Relaxed structures: P63/mmc MoS2(0001) on Fm-3m CaSe(100)

12 cells of MoS2(0001) on 6 of CaSe(100), with [11-20] along [01-3]; the film is strained by +3.7% and −3.2% in the plane and +0.5% along its normal. The learned potential PET-MAD placed the film on the substrate, for up to three pairs of terminations. DFT then relaxed up to 6 Å on each side of the interface, with the rest of the substrate held and the rest of the film rigid, and the same atoms of each slab alone.

The interface (42 Ca, 48 Mo, 96 S and 42 Se atoms), relaxed in r2SCAN+rVV10:
228
Lattice="4.1864 8.3727 0 -8.3727 8.3727 0 0 0 56" pbc="T T F"
Se -2.093 2.092 6.652
Se -6.279 6.279 6.652
Se -2.093 6.279 6.652
Se 2.094 6.279 6.652
Se -6.279 10.465 6.652
Se -2.093 10.465 6.652
Ca 0.001 -0.001 6.764
Ca -4.186 4.185 6.764
Ca 0.001 4.185 6.764
Ca -4.186 8.372 6.764
Ca 0.001 8.372 6.764
Ca -4.186 12.558 6.764
Ca -2.093 2.093 9.617
Ca -6.279 6.279 9.617
Ca -2.093 6.279 9.617
Ca 2.094 6.279 9.617
Ca -6.279 10.466 9.617
Ca -2.093 10.466 9.617
Se -0.002 4.186 9.659
Se -4.188 8.372 9.659
Se -0.002 8.372 9.659
Se 4.185 8.372 9.659
Se -4.188 12.559 9.659
Se -0.002 12.559 9.659
Ca 0 0 12.597
Se -2.093 2.093 12.597
Ca -4.186 4.186 12.597
Ca 0 4.186 12.597
Se -6.28 6.28 12.597
Se -2.093 6.279 12.597
Se 2.093 6.28 12.597
Ca -4.186 8.373 12.597
Ca 0 8.373 12.597
Se -6.279 10.466 12.597
Se -2.093 10.466 12.597
Ca -4.186 12.559 12.597
Se 0 0 15.557
Ca -2.093 2.093 15.557
Se -4.186 4.186 15.557
Se 0 4.186 15.557
Ca -6.279 6.279 15.557
Ca -2.093 6.279 15.557
Ca 2.093 6.28 15.557
Se -4.186 8.373 15.557
Se 0 8.373 15.557
Ca -6.279 10.466 15.557
Ca -2.093 10.466 15.557
Se -4.186 12.559 15.557
Ca 0 0 18.517
Se -2.093 2.093 18.517
Ca -4.186 4.186 18.517
Ca 0 4.186 18.517
Se -6.28 6.28 18.517
Se -2.093 6.279 18.517
Se 2.093 6.28 18.517
Ca -4.186 8.373 18.517
Ca 0 8.373 18.517
Se -6.279 10.466 18.517
Se -2.093 10.466 18.517
Ca -4.186 12.559 18.517
Se 0.001 0 21.467
Se -4.185 4.185 21.469
Se 0 4.185 21.467
Ca -6.278 6.28 21.474
Ca -2.092 6.279 21.487
Ca 2.093 6.28 21.477
Se -4.184 8.373 21.467
Se -0.001 8.373 21.468
Ca -6.278 10.464 21.483
Ca -2.092 10.466 21.485
Ca 2.093 10.464 21.481
Se -4.186 12.558 21.467
Ca 0 0.011 24.387
Se -2.091 2.09 24.435
Ca 0.002 4.186 24.379
Se -6.272 6.281 24.42
Se -2.089 6.28 24.445
Se 2.087 6.278 24.425
Ca -4.19 8.375 24.383
Ca 0.009 8.374 24.387
Se -6.276 10.463 24.442
Se -2.094 10.465 24.447
Ca -4.181 12.545 24.383
Ca -0.003 12.553 24.388
S -0.025 0.553 27.695
S -1.764 3.38 27.723
S 1.362 3.381 27.719
S -0.366 6.149 27.727
S -3.523 6.151 27.73
S 2.777 6.15 27.749
S -5.251 8.92 27.7
S -2.118 8.919 27.707
S 1.015 8.924 27.698
S -0.716 11.749 27.706
S -3.868 11.751 27.703
S -2.472 14.525 27.753
Mo -6.864 9.884 29.242
Mo -3.724 9.879 29.247
Mo -0.59 9.88 29.248
Mo 2.549 9.886 29.244
Mo -3.375 4.303 29.28
Mo -0.238 4.305 29.289
Mo -5.123 7.087 29.289
Mo -1.981 7.086 29.276
Mo 1.163 7.088 29.283
Mo -5.473 12.677 29.281
Mo -2.331 12.676 29.273
Mo -4.072 15.461 29.296
S -0.027 0.587 30.806
S -1.771 3.348 30.825
S 1.372 3.347 30.823
S -3.51 6.149 30.837
S 2.766 6.149 30.846
S -0.373 6.155 30.837
S -2.12 8.948 30.809
S -5.259 8.954 30.808
S 1.019 8.953 30.807
S -3.86 11.721 30.815
S -0.723 11.722 30.816
S -2.464 14.517 30.847
S -3.332 4.322 33.927
S -0.192 4.322 33.927
S -5.076 7.113 33.927
S -1.936 7.113 33.927
S 1.203 7.113 33.927
S -6.821 9.904 33.927
S -3.681 9.904 33.927
S -0.541 9.904 33.927
S 2.599 9.904 33.927
S -5.425 12.695 33.927
S -2.285 12.695 33.927
S -4.03 15.486 33.927
Mo 0.023 0.591 35.481
Mo -1.722 3.382 35.481
Mo 1.418 3.382 35.481
Mo -3.466 6.173 35.481
Mo -0.326 6.173 35.481
Mo 2.814 6.173 35.481
Mo -5.21 8.964 35.481
Mo -2.07 8.964 35.481
Mo 1.069 8.964 35.481
Mo -3.815 11.755 35.481
Mo -0.675 11.755 35.481
Mo -2.419 14.546 35.481
S -3.333 4.322 37.036
S -0.193 4.322 37.036
S -5.078 7.113 37.036
S -1.938 7.113 37.036
S 1.202 7.113 37.036
S -6.822 9.904 37.036
S -3.682 9.904 37.036
S -0.542 9.904 37.036
S 2.597 9.904 37.036
S -5.426 12.695 37.036
S -2.287 12.695 37.036
S -4.031 15.486 37.036
S 0.02 0.6 40.158
S -1.724 3.39 40.158
S 1.416 3.39 40.158
S -3.468 6.181 40.158
S -0.329 6.181 40.158
S 2.811 6.181 40.158
S -5.213 8.972 40.158
S -2.073 8.972 40.158
S 1.067 8.972 40.158
S -3.817 11.763 40.158
S -0.678 11.763 40.158
S -2.422 14.554 40.158
Mo -3.334 4.33 41.712
Mo -0.194 4.331 41.712
Mo -5.078 7.121 41.712
Mo -1.938 7.121 41.712
Mo 1.201 7.121 41.712
Mo -6.822 9.912 41.712
Mo -3.683 9.912 41.712
Mo -0.543 9.912 41.712
Mo 2.597 9.912 41.712
Mo -5.427 12.703 41.712
Mo -2.287 12.703 41.712
Mo -4.032 15.494 41.712
S 0.021 0.599 43.265
S -1.723 3.39 43.265
S 1.417 3.39 43.265
S -3.467 6.181 43.265
S -0.327 6.181 43.265
S 2.812 6.181 43.265
S -5.211 8.972 43.265
S -2.072 8.972 43.265
S 1.068 8.972 43.265
S -3.816 11.763 43.265
S -0.676 11.763 43.265
S -2.421 14.554 43.265
S -3.311 4.344 46.312
S -0.171 4.344 46.312
S -5.055 7.135 46.312
S -1.915 7.135 46.312
S 1.225 7.135 46.312
S -6.799 9.926 46.312
S -3.659 9.926 46.312
S -0.52 9.926 46.312
S 2.62 9.926 46.312
S -5.404 12.717 46.312
S -2.264 12.717 46.312
S -4.008 15.508 46.312
Mo 0.042 0.611 47.867
Mo -1.702 3.402 47.867
Mo 1.438 3.402 47.867
Mo -3.446 6.193 47.867
Mo -0.306 6.193 47.867
Mo 2.833 6.193 47.867
Mo -5.191 8.984 47.867
Mo -2.051 8.984 47.867
Mo 1.089 8.984 47.867
Mo -3.795 11.775 47.867
Mo -0.655 11.775 47.867
Mo -2.4 14.566 47.867
S -3.312 4.343 49.421
S -0.172 4.343 49.421
S -5.056 7.134 49.421
S -1.917 7.134 49.421
S 1.223 7.134 49.421
S -6.801 9.925 49.421
S -3.661 9.925 49.421
S -0.521 9.925 49.421
S 2.619 9.925 49.421
S -5.405 12.715 49.421
S -2.265 12.715 49.421
S -4.01 15.506 49.421

The strained slab of P63/mmc MoS2(0001) alone (48 Mo and 96 S atoms), relaxed in r2SCAN+rVV10:
144
Lattice="4.1864 8.3727 0 -8.3727 8.3727 0 0 0 35.84" pbc="T T F"
S -0.029 0.561 7.098
S -1.774 3.353 7.097
S 1.366 3.353 7.097
S -3.518 6.143 7.097
S -0.378 6.144 7.097
S 2.762 6.143 7.097
S -5.262 8.934 7.097
S -2.122 8.934 7.097
S 1.017 8.934 7.097
S -3.867 11.725 7.097
S -0.727 11.725 7.097
S -2.471 14.516 7.097
Mo 2.546 9.874 8.65
Mo -3.384 4.292 8.65
Mo -0.244 4.292 8.65
Mo -5.129 7.083 8.65
Mo -1.989 7.083 8.65
Mo 1.151 7.083 8.65
Mo -6.873 9.874 8.65
Mo -3.734 9.874 8.65
Mo -0.593 9.874 8.65
Mo -5.478 12.665 8.65
Mo -2.338 12.665 8.65
Mo -4.082 15.456 8.65
S -0.032 0.562 10.203
S -1.776 3.353 10.203
S 1.363 3.353 10.204
S -3.521 6.144 10.203
S -0.381 6.144 10.203
S 2.759 6.143 10.204
S -5.265 8.934 10.203
S -2.125 8.934 10.203
S 1.015 8.934 10.203
S -3.87 11.725 10.203
S -0.73 11.725 10.203
S -2.474 14.516 10.204
S -3.355 4.302 13.249
S -0.215 4.302 13.249
S -5.099 7.093 13.249
S -1.959 7.093 13.249
S 1.18 7.093 13.249
S -6.843 9.884 13.249
S -3.704 9.884 13.249
S -0.564 9.884 13.249
S 2.576 9.884 13.249
S -5.448 12.675 13.249
S -2.308 12.675 13.249
S -4.053 15.465 13.249
Mo 0 0.571 14.803
Mo -1.745 3.362 14.803
Mo 1.395 3.362 14.803
Mo -3.489 6.153 14.803
Mo -0.349 6.153 14.803
Mo 2.791 6.153 14.803
Mo -5.233 8.944 14.803
Mo -2.093 8.944 14.803
Mo 1.046 8.944 14.803
Mo -3.838 11.735 14.803
Mo -0.698 11.735 14.803
Mo -2.442 14.526 14.803
S -3.356 4.302 16.358
S -0.216 4.302 16.358
S -5.101 7.093 16.358
S -1.961 7.093 16.358
S 1.179 7.093 16.358
S -6.845 9.884 16.358
S -3.705 9.884 16.358
S -0.565 9.884 16.358
S 2.574 9.884 16.358
S -5.449 12.675 16.358
S -2.31 12.675 16.358
S -4.054 15.466 16.358
S -0.003 0.579 19.481
S -1.747 3.37 19.481
S 1.393 3.37 19.481
S -3.491 6.161 19.481
S -0.352 6.161 19.481
S 2.788 6.161 19.481
S -5.236 8.952 19.481
S -2.096 8.952 19.481
S 1.044 8.952 19.481
S -3.84 11.743 19.481
S -0.701 11.743 19.481
S -2.445 14.534 19.481
Mo -3.357 4.31 21.034
Mo -0.217 4.31 21.034
Mo -5.101 7.101 21.034
Mo -1.961 7.101 21.034
Mo 1.178 7.101 21.034
Mo -6.845 9.892 21.034
Mo -3.706 9.892 21.034
Mo -0.566 9.892 21.034
Mo 2.574 9.892 21.034
Mo -5.45 12.683 21.034
Mo -2.31 12.683 21.034
Mo -4.054 15.474 21.034
S -0.001 0.579 22.587
S -1.746 3.37 22.587
S 1.394 3.37 22.587
S -3.49 6.161 22.587
S -0.35 6.161 22.587
S 2.789 6.161 22.587
S -5.234 8.952 22.587
S -2.095 8.952 22.587
S 1.045 8.952 22.587
S -3.839 11.743 22.587
S -0.699 11.743 22.587
S -2.444 14.534 22.587
S -3.333 4.324 25.635
S -0.194 4.324 25.635
S -5.078 7.115 25.635
S -1.938 7.115 25.635
S 1.202 7.115 25.635
S -6.822 9.906 25.635
S -3.682 9.906 25.635
S -0.543 9.906 25.635
S 2.597 9.906 25.635
S -5.427 12.697 25.635
S -2.287 12.697 25.635
S -4.031 15.488 25.635
Mo 0.019 0.591 27.189
Mo -1.725 3.382 27.189
Mo 1.415 3.382 27.189
Mo -3.469 6.173 27.189
Mo -0.329 6.173 27.189
Mo 2.81 6.173 27.189
Mo -5.213 8.963 27.189
Mo -2.074 8.963 27.189
Mo 1.066 8.963 27.189
Mo -3.818 11.754 27.189
Mo -0.678 11.754 27.189
Mo -2.423 14.545 27.189
S -3.335 4.322 28.743
S -0.195 4.322 28.743
S -5.079 7.113 28.743
S -1.94 7.113 28.743
S 1.2 7.113 28.743
S -6.824 9.904 28.743
S -3.684 9.904 28.743
S -0.544 9.904 28.743
S 2.596 9.904 28.743
S -5.428 12.695 28.743
S -2.288 12.695 28.743
S -4.033 15.486 28.743
